Relaxed point defects in ZnGa4As4S (R3m)

Each is one defect in a periodic cell, named by the atoms that it adds and removes. Nearby atoms may have rearranged, and its site needn't be the most stable one. Unless it was free, the lattice is the bulk crystal's, which may come from another functional.

One Zn vacancy (As28Ga28S7Zn6, charge -1, atomic moments summing to 0.6 μB), relaxed in r2SCAN:
69
Lattice="-7.9538 -6.8882 0 1.9885 -10.3323 0 0 -2.2961 16.2037" pbc="T T T"
Zn -4.032 -13.779 0.057
Zn -1.957 -10.376 0.051
Zn -5.937 -10.283 0.056
Zn -3.975 -6.959 0.054
Zn 0.078 -6.857 0.05
Zn -2.049 -3.395 0.053
S -5.959 -14.852 0.809
S -3.972 -11.483 0.819
S -0.068 -11.521 0.812
S -5.884 -8.076 0.808
S -1.934 -8.038 0.805
S -3.991 -4.628 0.804
S -0.015 -4.557 0.803
Ga -5.969 -14.895 3.063
Ga -3.989 -11.475 3.132
Ga -0.035 -11.488 3.066
Ga -5.95 -8.047 3.062
Ga -1.98 -8.041 3.115
Ga -3.996 -4.595 3.115
Ga -0.008 -4.572 3.113
As -5.972 -12.623 3.938
As -1.996 -12.639 3.938
As -3.964 -9.184 3.94
As 0.019 -9.193 3.904
As -5.976 -5.753 3.901
As -1.985 -5.741 3.914
As -0.001 -2.279 3.898
Ga -3.99 -16.077 6.355
Ga -5.978 -12.618 6.385
Ga -2.005 -12.634 6.386
Ga -3.975 -9.186 6.39
Ga -0.004 -9.185 6.359
Ga -1.996 -5.738 6.374
Ga -0.005 -2.291 6.352
As -5.966 -17.227 7.206
As -3.985 -13.788 7.21
As -5.967 -10.328 7.214
As -1.977 -10.341 7.217
As -3.981 -6.888 7.212
As -0.002 -6.892 7.211
As -1.983 -3.445 7.205
Ga -5.973 -17.228 9.669
Ga -3.984 -13.782 9.669
Ga -5.972 -10.326 9.674
Ga -1.98 -10.339 9.681
Ga -3.992 -6.893 9.677
Ga -0.006 -6.88 9.675
Ga -1.982 -3.441 9.668
As -5.969 -14.927 10.504
As -1.985 -14.925 10.501
As -3.976 -11.484 10.501
As 0.008 -11.488 10.531
As -5.975 -8.039 10.527
As -1.99 -8.037 10.504
As 0.004 -4.587 10.524
Ga -5.963 -14.928 12.973
Ga -1.985 -14.939 12.971
Ga -3.965 -11.485 12.973
Ga 0.089 -11.542 13.011
Ga -6.031 -8.098 13.007
Ga -1.977 -8.038 12.968
Ga 0.015 -4.504 13.003
As -3.981 -16.077 13.823
As -5.966 -12.621 13.823
As -1.984 -12.628 13.817
As -3.974 -9.175 13.821
As 0 -9.187 13.817
As -1.977 -5.732 13.82
As 0.002 -2.292 14.055

One Ga vacancy (As28Ga27S7Zn7, charge -3), relaxed in r2SCAN:
69
Lattice="-7.9538 -6.8882 0 1.9885 -10.3323 0 0 -2.2961 16.2037" pbc="T T T"
Zn -5.969 -17.103 0.052
Zn -4.07 -13.826 0.054
Zn -5.969 -10.327 0.065
Zn -1.998 -10.34 0.064
Zn -3.974 -6.898 0.064
Zn 0.098 -6.943 0.056
Zn -1.988 -3.442 0.073
S -5.96 -14.922 0.829
S -0.001 -11.478 0.847
S -5.965 -8.029 0.849
S -1.979 -8.048 0.846
S -3.973 -4.603 0.847
S 0.007 -4.596 0.847
S -3.983 -11.484 0.851
Ga -4.102 -11.525 3.236
Ga -0.044 -11.36 3.228
Ga -1.9 -8.117 3.227
Ga -5.971 -7.915 3.23
Ga -4.054 -4.676 3.227
Ga 0.118 -4.621 3.229
As -4.193 -15.936 3.849
As -5.962 -12.908 3.847
As 0.235 -9.054 3.84
As -1.998 -12.651 3.911
As -3.985 -9.185 3.917
As -1.954 -5.757 3.907
As -0.016 -2.281 3.91
Ga -0.025 -9.191 6.25
Ga -3.967 -16.077 6.263
Ga -5.971 -12.607 6.253
Ga -2.015 -12.628 6.363
Ga -3.987 -9.18 6.369
Ga -1.971 -5.755 6.359
Ga 0.001 -2.27 6.362
As -5.965 -17.195 7.186
As -3.994 -13.791 7.187
As -5.966 -10.34 7.205
As -1.983 -10.333 7.203
As -3.971 -6.883 7.201
As 0.032 -6.907 7.185
As -1.983 -3.447 7.189
Ga -5.968 -17.218 9.639
Ga -3.982 -13.774 9.639
Ga 0.001 -6.888 9.636
Ga -1.989 -3.439 9.647
Ga -5.967 -10.326 9.657
Ga -1.997 -10.329 9.656
Ga -3.978 -6.885 9.653
As -5.957 -14.928 10.498
As -1.979 -14.923 10.496
As -3.974 -11.488 10.509
As 0.006 -11.481 10.5
As -5.958 -8.035 10.507
As -1.979 -8.037 10.5
As 0.008 -4.599 10.498
Ga -5.969 -14.929 12.975
Ga -1.991 -14.917 12.972
Ga -3.979 -11.478 12.985
Ga 0.002 -11.471 12.978
Ga -5.981 -8.029 12.983
Ga -1.994 -8.027 12.976
Ga -0.004 -4.595 12.975
As -3.96 -16.067 13.814
As -5.958 -12.636 13.824
As -1.977 -12.63 13.822
As -3.973 -9.184 13.821
As -0.003 -9.179 13.815
As -1.983 -5.74 13.828
As 0.003 -2.313 13.814

One Ga vacancy (As28Ga27S7Zn7, charge -2, atomic moments summing to 0.6 μB), relaxed in r2SCAN:
69
Lattice="-7.9538 -6.8882 0 1.9885 -10.3323 0 0 -2.2961 16.2037" pbc="T T T"
Zn -5.961 -17.087 0.039
Zn -4.09 -13.849 0.031
Zn -1.996 -10.34 0.047
Zn 0.103 -6.958 0.039
Zn -5.97 -10.325 0.054
Zn -3.973 -6.893 0.052
Zn -1.993 -3.443 0.056
S -3.986 -11.5 0.828
S 0.009 -11.47 0.833
S -1.982 -8.052 0.834
S -5.962 -8.025 0.841
S -3.98 -4.598 0.836
S 0.001 -4.6 0.833
S -5.97 -14.922 0.861
Ga -4.052 -11.567 3.172
Ga 0.024 -11.365 3.176
Ga -1.928 -8.108 3.189
Ga -5.944 -7.902 3.196
Ga -4.064 -4.656 3.193
Ga 0.052 -4.631 3.182
As -4.212 -15.909 3.856
As -5.999 -12.853 3.892
As -1.964 -12.624 3.912
As -4.002 -9.224 3.918
As 0.199 -9.023 3.877
As -1.998 -5.758 3.909
As 0.021 -2.277 3.915
Ga -3.955 -16.08 6.267
Ga -5.971 -12.633 6.32
Ga -0.006 -9.179 6.301
Ga -2.006 -12.623 6.368
Ga -3.983 -9.189 6.374
Ga -1.979 -5.754 6.366
Ga -0.001 -2.274 6.372
As -5.95 -17.197 7.195
As -3.978 -13.798 7.197
As -5.966 -10.342 7.206
As -1.978 -10.332 7.205
As -3.971 -6.892 7.205
As 0.018 -6.902 7.215
As -1.984 -3.449 7.194
Ga -5.967 -17.219 9.653
Ga -3.978 -13.775 9.655
Ga -5.967 -10.331 9.668
Ga -1.993 -10.327 9.667
Ga -3.978 -6.888 9.662
Ga -0.003 -6.886 9.667
Ga -1.99 -3.44 9.659
As -5.955 -14.927 10.502
As -1.979 -14.928 10.502
As -3.971 -11.488 10.51
As 0.007 -11.482 10.502
As -5.958 -8.038 10.506
As -1.982 -8.038 10.51
As 0.007 -4.596 10.508
Ga -5.969 -14.929 12.978
Ga -1.991 -14.92 12.977
Ga -3.979 -11.475 12.987
Ga 0.002 -11.473 12.979
Ga -5.978 -8.034 12.981
Ga -1.995 -8.029 12.983
Ga -0.002 -4.592 12.983
As -3.963 -16.073 13.804
As -5.957 -12.636 13.821
As -1.978 -12.631 13.816
As -3.973 -9.184 13.819
As -0.003 -9.182 13.809
As -1.982 -5.739 13.822
As 0.004 -2.309 13.811

One interstitial S atom (As28Ga28S8Zn7, charge -2), loosely relaxed in r2SCAN:
71
Lattice="-7.9538 -6.8882 0 1.9885 -10.3323 0 0 -2.2961 16.2037" pbc="T T T"
Zn -5.82 -10.791 0.049
Zn -1.983 -10.325 0.041
Zn -0.48 -6.8 0.036
Zn -1.639 -3.081 0.052
S -5.954 -5.707 0.695
S -3.801 -11.699 0.849
S 0.009 -4.619 0.811
S 0.107 -11.217 0.85
S -6.012 -8.686 0.867
S -2.277 -8.062 0.852
S 1.402 -7.734 0.87
S -3.372 -4.265 0.89
Ga -5.973 -8.121 3.05
Ga -6.06 -14.897 3.053
Ga -0.008 -4.597 3.124
Ga -3.919 -4.54 3.063
Ga -3.957 -11.517 3.164
Ga 0 -11.44 3.161
Ga -2.043 -8.043 3.163
As -5.97 -5.747 3.772
As -5.964 -12.634 3.961
As -1.958 -12.625 3.996
As -3.989 -9.223 3.98
As -0.03 -9.169 3.99
As -1.982 -5.752 3.964
As -0.012 -2.307 3.958
Ga -3.989 -16.075 6.261
Ga -5.971 -12.623 6.412
Ga -1.997 -12.622 6.441
Ga -3.985 -9.189 6.421
Ga -0.019 -9.185 6.43
Ga -1.988 -5.751 6.413
Ga -0.024 -2.3 6.405
As -5.951 -17.222 7.207
As -3.979 -13.809 7.216
As -5.971 -10.333 7.245
As -3.994 -6.883 7.208
As -1.994 -10.333 7.27
As 0.007 -6.893 7.262
As -1.985 -3.459 7.256
Ga -5.966 -17.219 9.671
Ga -3.987 -13.795 9.682
Ga -5.966 -10.329 9.703
Ga -2.003 -10.318 9.724
Ga -3.993 -6.874 9.672
Ga -0.003 -6.891 9.728
Ga -1.974 -3.442 9.715
As -5.959 -14.949 10.545
As -1.971 -14.921 10.508
As -3.976 -11.506 10.512
As 0.006 -11.473 10.51
As -5.96 -8.036 10.511
As -2.007 -8.019 10.541
As 0.026 -4.595 10.553
Ga -5.967 -14.951 13.033
Ga -1.964 -14.908 12.977
Ga -3.985 -11.501 12.983
Ga -0.011 -11.464 12.981
Ga -5.962 -8.027 12.99
Ga -2.017 -8.012 13.027
Ga 0.024 -4.578 13.031
As -3.917 -16.067 13.805
As -5.939 -12.678 13.839
As -1.978 -12.626 13.815
As -3.99 -9.223 13.806
As -0.044 -9.181 13.829
As -1.949 -5.702 13.842
As -0.005 -2.263 13.803
Zn -6.009 -19.053 16.192
Zn -3.48 -16.237 16.186
Zn -4.37 -9.461 16.198

One interstitial As atom (As29Ga28S7Zn7, charge +1), loosely relaxed in r2SCAN:
71
Lattice="-7.9538 -6.8882 0 1.9885 -10.3323 0 0 -2.2961 16.2037" pbc="T T T"
Zn -5.863 -10.473 0.04
Zn -2.069 -3.582 0.037
Zn -0.049 -0.883 0.57
As -5.923 -14.532 0.724
S -3.85 -11.45 0.84
S -1.984 -7.998 0.827
S -0.016 -4.49 0.843
S -5.84 -8.22 0.926
S -3.985 -4.672 0.857
S -0.225 -11.758 1.028
Ga -5.967 -15.026 3.107
Ga -3.976 -11.521 3.165
Ga -1.99 -8.053 3.154
Ga -3.983 -4.64 3.187
Ga 0.001 -4.611 3.168
Ga -0.066 -11.565 3.34
Ga -5.933 -8.103 3.269
As -5.961 -12.69 3.918
As -2.04 -12.71 4.047
As -3.935 -9.243 3.986
As -0.005 -9.225 3.96
As -5.96 -5.794 3.965
As -1.97 -5.769 3.955
As 0.012 -2.338 4.016
Ga -3.978 -16.053 6.421
Ga -5.967 -12.622 6.402
Ga -3.975 -9.174 6.436
Ga -0.002 -9.157 6.43
Ga -1.986 -5.729 6.416
Ga -2.013 -12.634 6.49
Ga 0.006 -2.285 6.47
As -5.954 -17.2 7.23
As -1.983 -10.317 7.228
As -3.969 -6.872 7.215
As 0.01 -6.861 7.248
As -1.975 -3.444 7.246
As -3.991 -13.775 7.266
As -5.949 -10.333 7.25
Ga -5.961 -17.141 9.681
Ga -3.989 -13.721 9.717
Ga -5.957 -10.29 9.718
Ga -2.018 -10.244 9.666
Ga -3.97 -6.807 9.662
Ga 0 -6.814 9.723
Ga -1.978 -3.386 9.692
As -0.014 -11.399 10.414
As -5.961 -14.866 10.534
As -1.966 -14.856 10.487
As -3.959 -11.428 10.526
As -5.941 -7.971 10.469
As -1.995 -7.962 10.5
As 0.012 -4.51 10.584
Ga -0.102 -11.291 12.826
Ga -1.944 -14.799 12.925
Ga -1.997 -7.919 12.947
Ga -5.811 -7.847 12.913
Ga -5.963 -14.848 12.981
Ga -3.954 -11.406 12.981
Ga 0.022 -4.559 13.075
As -7.921 -8.947 13.491
As -3.895 -15.931 13.769
As -1.938 -12.538 13.792
As -3.947 -9.117 13.805
As -0.023 -9.061 13.767
As -1.996 -5.653 13.845
As -5.913 -12.57 13.851
S 1.361 -11.697 15.614
Zn -3.768 -15.984 16.164
Zn -1.905 -12.555 16.202
Zn -3.964 -9.19 16.202
Zn -0.12 -9.001 16.187

One interstitial As atom (As29Ga28S7Zn7, charge +3), loosely relaxed in r2SCAN:
71
Lattice="-7.9538 -6.8882 0 1.9885 -10.3323 0 0 -2.2961 16.2037" pbc="T T T"
Zn -3.978 -6.904 0.038
Zn -3.993 -13.807 0.108
Zn -1.97 -10.366 0.075
Zn -5.953 -10.346 0.086
Zn -0.016 -6.889 0.108
Zn -1.99 -3.421 0.079
Zn -0.034 -0.042 0.085
S -5.994 -14.964 0.814
S -3.959 -11.51 0.812
S -0.007 -11.495 0.832
S -1.992 -8.067 0.796
S -5.969 -8.046 0.79
S -3.966 -4.604 0.792
S -0.003 -4.582 0.809
Ga -3.983 -11.496 3.147
Ga -2.007 -8.063 3.136
Ga -5.971 -8.042 3.131
Ga -3.982 -4.608 3.134
Ga -0.008 -4.594 3.148
Ga -5.986 -14.947 3.152
Ga -0.012 -11.49 3.173
As -5.966 -12.651 3.913
As -1.992 -12.654 3.915
As -3.982 -9.208 3.925
As -0.009 -9.202 3.936
As -5.966 -5.756 3.916
As -1.984 -5.767 3.897
As 0.008 -2.305 3.913
Ga -3.984 -16.088 6.377
Ga -5.965 -12.646 6.371
Ga -2.02 -12.637 6.364
Ga -3.983 -9.197 6.389
Ga -0.007 -9.194 6.39
Ga -1.992 -5.777 6.351
Ga 0.009 -2.296 6.36
As -1.989 -3.465 7.111
As -5.967 -17.242 7.195
As -3.973 -13.805 7.202
As -5.968 -10.356 7.181
As -1.979 -10.357 7.19
As -3.973 -6.9 7.187
As 0.009 -6.898 7.19
Ga -1.989 -3.466 9.519
Ga -5.944 -17.227 9.637
Ga -4.005 -13.78 9.648
Ga -2.016 -10.358 9.627
Ga -5.947 -10.316 9.619
Ga -3.959 -6.925 9.627
Ga -0.001 -6.938 9.631
As -5.962 -14.953 10.49
As -1.997 -14.958 10.501
As -3.982 -11.495 10.458
As 0.011 -11.482 10.507
As -1.977 -8.071 10.458
As -5.952 -8.046 10.456
As 0.033 -4.626 10.472
As -1.959 -3.471 12.344
Ga -5.97 -14.941 12.923
Ga -3.93 -11.418 12.877
Ga -5.957 -8.112 12.877
Ga -2.058 -8.017 12.876
Ga -2.279 -15.07 13.011
Ga -0.011 -11.195 13.019
Ga 0.267 -4.775 12.997
As -1.988 -12.668 13.802
As -3.97 -9.179 13.817
As -2.001 -5.719 13.806
As -0.01 -2.357 13.812
As -4.144 -16.222 13.892
As -5.741 -12.707 13.868
As -0.038 -8.996 13.891

One interstitial As atom (As29Ga28S7Zn7, charge -1), loosely relaxed in r2SCAN:
71
Lattice="-7.9538 -6.8882 0 1.9885 -10.3323 0 0 -2.2961 16.2037" pbc="T T T"
Zn -5.882 -10.495 0.023
Zn -0.201 -6.804 0
Zn -1.989 -3.42 0
S -5.497 -13.459 0.714
S -0.013 -11.516 0.828
S -3.706 -11.207 0.808
S -5.963 -8.142 0.816
S -3.899 -4.612 0.811
S -0.079 -4.533 0.814
S -2.154 -7.942 0.852
As 1.342 -8.477 0.96
Ga -4.001 -11.518 3.083
Ga -6.002 -8.061 3.137
Ga -4.029 -4.614 3.135
Ga -0.037 -4.624 3.127
Ga -6.126 -15.055 3.25
Ga -0.05 -11.51 3.155
Ga -2.067 -8.065 3.17
As -5.991 -12.694 3.903
As -2.027 -12.673 3.943
As -6.008 -5.772 3.934
As -2.023 -5.766 3.945
As -0.025 -2.327 3.934
As -4.031 -9.24 3.965
As -0.142 -9.273 4.095
Ga -4.003 -16.1 6.391
Ga -2.026 -12.664 6.41
Ga -6.002 -12.65 6.358
Ga -4.019 -9.22 6.417
Ga -2.012 -5.771 6.405
Ga -0.021 -2.312 6.392
Ga -0.095 -9.247 6.507
As -5.985 -17.25 7.229
As -4.009 -13.811 7.215
As -5.993 -10.372 7.232
As -3.995 -6.921 7.222
As -0.016 -6.925 7.231
As -1.993 -3.469 7.207
As -2.055 -10.398 7.298
Ga -5.956 -17.231 9.685
Ga -3.985 -13.794 9.678
Ga -5.966 -10.354 9.691
Ga -2.013 -10.373 9.743
Ga -3.973 -6.904 9.679
Ga 0.003 -6.92 9.684
Ga -1.962 -3.45 9.662
As -1.952 -14.925 10.447
As -5.948 -14.95 10.525
As -3.987 -11.52 10.547
As 0.026 -11.5 10.507
As -5.948 -8.06 10.496
As -1.984 -8.062 10.508
As 0.016 -4.631 10.496
Ga -1.905 -14.896 12.889
Ga -5.918 -14.944 13.01
Ga -3.954 -11.506 13.011
Ga 0.049 -11.471 12.974
Ga -5.918 -8.052 12.956
Ga -1.968 -8.038 12.97
Ga 0.04 -4.62 12.955
As -3.844 -16.067 13.683
As 0.059 -2.335 13.747
As -5.929 -12.662 13.821
As -1.916 -12.623 13.784
As -3.945 -9.205 13.797
As 0.025 -9.18 13.795
As -1.948 -5.743 13.783
Zn -3.484 -15.824 16.033
Zn -7.865 -9.361 16.143
Zn -1.808 -12.443 16.193
Zn -4.086 -9.21 16.202

One interstitial As atom (As29Ga28S7Zn7, charge -3), loosely relaxed in r2SCAN:
71
Lattice="-7.9538 -6.8882 0 1.9885 -10.3323 0 0 -2.2961 16.2037" pbc="T T T"
Zn -5.826 -10.869 0.008
Zn -1.987 -10.324 0.033
Zn 1.832 -9.893 0
Zn -4.302 -7.265 0.021
Zn -0.518 -6.773 0.001
Zn -1.584 -3.057 0.017
As -5.957 -5.711 0.596
S -5.992 -8.783 0.828
S 0.008 -4.629 0.814
S -3.789 -11.673 0.861
S 0.077 -11.218 0.855
S -2.254 -8.087 0.864
S 1.325 -7.725 0.854
S -3.315 -4.21 0.865
Ga -6.132 -14.861 3.028
Ga -5.977 -8.206 2.994
Ga -3.847 -4.499 3.028
As -5.972 -5.745 3.067
Ga -0.006 -4.601 3.139
Ga -3.953 -11.515 3.181
Ga -0.001 -11.433 3.173
Ga -2.051 -8.044 3.182
As -5.957 -12.63 3.98
As -1.954 -12.621 4.016
As -3.998 -9.219 4.005
As -0.041 -9.171 4.021
As -1.98 -5.754 3.986
As -0.018 -2.305 3.965
Ga -3.987 -16.072 5.927
Ga -5.935 -12.625 6.448
Ga -0.031 -2.267 6.428
Ga -2.021 -12.632 6.477
Ga -3.988 -9.157 6.46
Ga -0.007 -9.21 6.475
Ga -2.001 -5.774 6.453
As -5.913 -17.196 7.209
As -3.975 -13.856 7.216
As -4.03 -6.854 7.22
As -5.977 -10.324 7.25
As -2.007 -10.335 7.278
As 0.018 -6.896 7.265
As -1.981 -3.459 7.25
Ga -5.973 -17.226 9.653
Ga -3.986 -13.784 9.661
Ga -5.96 -10.309 9.706
Ga -2.008 -10.317 9.726
Ga -3.987 -6.873 9.665
Ga 0.002 -6.894 9.724
Ga -1.977 -3.435 9.703
As -5.953 -14.953 10.524
As -1.968 -14.914 10.5
As -3.979 -11.502 10.512
As -0.001 -11.47 10.508
As -5.96 -8.023 10.535
As -2.006 -8.017 10.539
As 0.029 -4.59 10.529
Ga -5.96 -14.951 12.993
Ga -1.958 -14.899 12.958
Ga -3.986 -11.502 12.969
Ga -0.018 -11.461 12.97
Ga -5.961 -8.022 13.021
Ga -2.02 -8.015 13.013
Ga 0.025 -4.571 12.996
As -3.908 -16.041 13.801
As -5.944 -12.686 13.814
As -1.98 -12.623 13.814
As -3.979 -9.237 13.811
As -0.042 -9.172 13.81
As -1.938 -5.696 13.818
As -0.025 -2.264 13.798
Zn -3.433 -16.13 16.2

One interstitial As atom (As29Ga28S7Zn7, charge +2, atomic moments summing to 0.6 μB), loosely relaxed in r2SCAN:
71
Lattice="-7.9538 -6.8882 0 1.9885 -10.3323 0 0 -2.2961 16.2037" pbc="T T T"
Zn -1.997 -10.353 0.042
Zn -3.985 -6.894 0.007
Zn -4.003 -13.81 0.075
Zn -5.952 -10.344 0.08
Zn -0.022 -6.886 0.078
Zn -1.997 -3.435 0.108
Zn -0.025 -0.041 0.11
S -5.999 -14.956 0.814
S -3.966 -11.52 0.814
S -0.018 -11.493 0.826
S -5.962 -8.05 0.807
S -2.002 -8.047 0.788
S -3.985 -4.607 0.803
S 0.001 -4.584 0.813
Ga -5.99 -14.942 3.144
Ga -3.976 -11.509 3.146
Ga -5.975 -8.05 3.146
Ga -2.006 -8.042 3.124
Ga -3.989 -4.61 3.139
Ga -0.009 -4.591 3.148
Ga -0.021 -11.493 3.162
As -1.986 -12.662 3.939
As -5.967 -12.649 3.906
As -3.971 -9.211 3.901
As -0.015 -9.201 3.912
As -5.974 -5.757 3.912
As -1.985 -5.752 3.916
As -0.006 -2.307 3.932
Ga -3.988 -16.085 6.371
Ga -1.982 -12.655 6.4
Ga -5.964 -12.644 6.358
Ga -3.977 -9.193 6.356
Ga -0.011 -9.199 6.361
Ga -1.994 -5.739 6.382
Ga -0.022 -2.308 6.394
As -5.958 -10.349 7.147
As -5.969 -17.235 7.18
As -3.973 -13.798 7.187
As -1.982 -10.352 7.171
As -3.975 -6.904 7.168
As 0.008 -6.909 7.155
As -1.982 -3.467 7.251
Ga -5.963 -17.219 9.624
Ga -3.984 -13.79 9.633
Ga -5.923 -10.347 9.581
Ga -1.987 -10.332 9.611
Ga -3.989 -6.907 9.608
Ga 0.018 -6.937 9.59
Ga -1.977 -3.47 9.741
As -3.95 -11.491 10.433
As -5.965 -8.069 10.414
As -1.982 -8.038 10.421
As 0.09 -4.658 10.419
As -2.02 -14.975 10.495
As -5.953 -14.943 10.469
As 0.012 -11.452 10.485
Ga -5.947 -8.112 12.833
Ga -2.04 -8.018 12.842
As -1.863 -3.524 12.838
Ga -5.98 -14.94 12.905
Ga -3.943 -11.402 12.856
Ga -0.037 -11.185 12.947
Ga 0.322 -4.826 12.882
Ga -2.321 -15.069 12.959
As -2.028 -12.657 13.804
As -3.971 -9.155 13.784
As -4.176 -16.227 13.864
As -5.731 -12.702 13.864
As -0.042 -9.002 13.864
As -2.065 -5.767 13.87
As 0.025 -2.326 13.872

One interstitial As atom (As29Ga28S7Zn7, charge -2, atomic moments summing to 0.6 μB), loosely relaxed in r2SCAN:
71
Lattice="-7.9538 -6.8882 0 1.9885 -10.3323 0 0 -2.2961 16.2037" pbc="T T T"
Zn -5.829 -10.869 0.001
Zn -1.988 -10.321 0
Zn -4.312 -7.25 0.047
Zn -1.587 -3.047 0.003
Zn -3.459 -13.847 0.055
Zn 1.849 -9.882 0.055
S -3.789 -11.657 0.845
S 0.068 -11.205 0.839
S -5.999 -8.778 0.83
S -2.248 -8.089 0.84
S 1.371 -7.684 0.823
As -5.95 -5.715 0.784
S -0.004 -4.628 0.778
S -3.319 -4.196 0.87
Ga -6.106 -14.858 3.004
Ga -5.982 -8.191 2.997
Ga -3.856 -4.512 3.028
Ga -0.011 -11.43 3.147
Ga -2.047 -8.049 3.15
Ga -0.01 -4.599 3.091
Ga -3.956 -11.513 3.156
As -5.97 -5.749 3.52
As -5.966 -12.621 3.947
As -0.03 -2.313 3.931
As -1.958 -12.618 3.989
As -3.99 -9.223 3.969
As -0.033 -9.161 3.977
As -1.969 -5.762 3.951
Ga -3.985 -16.071 6.182
Ga -5.969 -12.616 6.403
Ga -1.995 -12.619 6.434
Ga -3.982 -9.186 6.41
Ga -0.016 -9.183 6.422
Ga -1.986 -5.751 6.405
Ga -0.027 -2.301 6.382
As -5.944 -17.222 7.176
As -3.978 -13.811 7.188
As -5.971 -10.325 7.226
As -3.996 -6.881 7.185
As -1.983 -3.457 7.241
As -1.992 -10.33 7.258
As 0.009 -6.89 7.251
Ga -5.958 -17.221 9.649
Ga -3.986 -13.798 9.663
Ga -5.963 -10.322 9.685
Ga -1.999 -10.318 9.714
Ga -4.004 -6.871 9.656
Ga -0.004 -6.887 9.721
Ga -1.973 -3.444 9.701
As -5.958 -14.952 10.522
As -1.972 -14.921 10.497
As -3.976 -11.504 10.493
As 0.012 -11.475 10.494
As -5.961 -8.037 10.519
As -2.015 -8.017 10.521
As 0.031 -4.587 10.54
Ga -5.96 -14.965 13.007
Ga -1.978 -14.916 12.971
Ga -3.988 -11.498 12.967
Ga -0.003 -11.469 12.968
Ga -5.961 -8.027 13.012
Ga -2.034 -8.012 13.009
Ga 0.03 -4.565 13.02
As -3.918 -16.071 13.843
As -5.94 -12.693 13.808
As -1.979 -12.628 13.785
As -3.992 -9.232 13.831
As -0.053 -9.179 13.791
As -1.945 -5.697 13.809
As -0.005 -2.256 13.838
Zn -0.516 -9.081 16.185

One interstitial Zn atom (As28Ga28S7Zn8, charge +2), relaxed in r2SCAN:
71
Lattice="-7.9538 -6.8882 0 1.9885 -10.3323 0 0 -2.2961 16.2037" pbc="T T T"
Zn -5.95 -17.21 0.049
Zn -4.089 -13.693 0.048
Zn -1.979 -10.328 0.042
Zn -0.002 -6.873 0.043
Zn -5.968 -10.321 0.051
Zn -3.96 -6.988 0.061
Zn -1.891 -3.382 0.063
S -5.975 -14.917 0.83
S -3.973 -11.45 0.826
S 0.014 -11.456 0.83
S -5.961 -8.037 0.83
S -1.968 -8.041 0.831
S -3.959 -4.582 0.846
S 0.016 -4.588 0.832
Ga -5.976 -14.893 3.165
Ga -3.993 -11.465 3.162
Ga 0.002 -11.46 3.165
Ga -5.964 -8.022 3.166
Ga -1.997 -8.03 3.165
Ga -0.007 -4.565 3.167
Ga -3.986 -4.574 3.256
As -3.989 -16.064 3.948
As -5.966 -12.61 3.95
As -1.986 -12.602 3.945
As -3.972 -9.179 3.948
As 0.007 -9.173 3.946
As -1.975 -5.738 3.945
As 0.007 -2.279 3.948
Ga -3.986 -16.052 6.418
Ga -5.972 -12.608 6.412
Ga -1.99 -12.612 6.415
Ga -3.982 -9.168 6.414
Ga -0.007 -9.169 6.412
Ga -1.992 -5.725 6.413
Ga -0.001 -2.277 6.413
As -5.963 -17.209 7.22
As -3.973 -13.76 7.217
As -5.96 -10.321 7.223
As -1.985 -10.324 7.22
As -3.974 -6.876 7.218
As 0.006 -6.876 7.217
As -1.979 -3.434 7.218
Ga -5.98 -17.209 9.673
Ga -3.98 -13.752 9.671
Ga -5.971 -10.32 9.675
Ga -1.982 -10.322 9.673
Ga -3.976 -6.868 9.67
Ga 0.002 -6.877 9.668
Ga -1.987 -3.42 9.67
As -5.953 -14.915 10.493
As -1.979 -14.908 10.475
As -3.969 -11.462 10.499
As 0.007 -11.472 10.505
As -5.959 -8.024 10.472
As -1.979 -8.028 10.475
As 0.002 -4.587 10.496
Ga -6.085 -14.849 12.925
Ga -1.994 -14.829 12.905
Ga -3.979 -11.581 12.933
Ga 0 -11.463 12.947
Ga -1.922 -8.058 12.903
Ga -6.031 -8.041 12.902
Ga 0.081 -4.502 12.93
As -4.007 -16.025 13.773
As -5.971 -12.616 13.84
As -1.963 -12.596 13.834
As -3.964 -9.2 13.784
As 0.012 -9.199 13.833
As -1.955 -5.721 13.785
As -0.01 -2.269 13.84
Zn -3.991 -6.871 14.641

One interstitial Zn atom (As28Ga28S7Zn8, charge +1, atomic moments summing to 0.6 μB), relaxed in r2SCAN:
71
Lattice="-7.9538 -6.8882 0 1.9885 -10.3323 0 0 -2.2961 16.2037" pbc="T T T"
Zn -4.062 -13.712 0.032
Zn -5.964 -10.321 0.032
Zn -1.979 -10.329 0.032
Zn -3.963 -6.981 0.049
Zn -7.94 -6.881 0.038
Zn 0 -6.874 0.031
Zn -1.904 -3.385 0.039
S -5.969 -14.919 0.83
S -3.971 -11.458 0.825
S 0.012 -11.458 0.834
S -5.965 -8.037 0.833
S -1.966 -8.038 0.835
S 0.016 -4.587 0.831
S -3.959 -4.584 0.874
Ga -5.972 -14.893 3.164
Ga -3.986 -11.462 3.16
Ga -0.003 -11.456 3.166
Ga -5.968 -8.014 3.166
Ga -1.996 -8.018 3.166
Ga -3.985 -4.57 3.245
Ga -0.01 -4.564 3.165
As -5.965 -12.606 3.947
As -3.972 -9.172 3.948
As 0.005 -9.165 3.948
As 0.004 -2.276 3.948
As -3.99 -16.062 3.962
As -1.986 -12.597 3.962
As -1.977 -5.73 3.96
Ga -3.992 -16.064 6.418
Ga -5.968 -12.611 6.41
Ga -1.99 -12.61 6.417
Ga -3.978 -9.167 6.411
Ga -0.008 -9.167 6.411
Ga -1.99 -5.729 6.415
Ga -0.005 -2.28 6.413
As -5.971 -17.213 7.228
As -3.971 -13.768 7.214
As -5.956 -10.32 7.214
As -1.983 -10.322 7.225
As -3.975 -6.876 7.223
As 0.007 -6.874 7.217
As -1.982 -3.436 7.223
Ga -5.984 -17.206 9.681
Ga -3.987 -13.757 9.667
Ga -5.963 -10.315 9.665
Ga -1.984 -10.319 9.678
Ga -3.98 -6.868 9.679
Ga -0.002 -6.87 9.666
Ga -1.986 -3.42 9.679
As -5.969 -14.907 10.487
As -1.982 -14.907 10.484
As -3.969 -11.471 10.487
As 0.004 -11.472 10.518
As -5.964 -8.022 10.48
As -1.979 -8.026 10.483
As 0.017 -4.576 10.484
Ga -6.082 -14.858 12.924
Ga -1.99 -14.857 12.926
Ga -3.962 -11.556 12.929
Ga -1.95 -8.057 12.921
Ga -6.027 -8.039 12.921
Ga 0.09 -4.522 12.923
Ga 0.002 -11.468 12.968
As -4.033 -16.017 13.766
As -5.955 -12.607 13.821
As -1.959 -12.615 13.826
As -3.98 -9.222 13.789
As -0.006 -9.191 13.822
As -1.924 -5.71 13.773
As -0.006 -2.276 13.831
Zn -3.986 -6.866 14.641
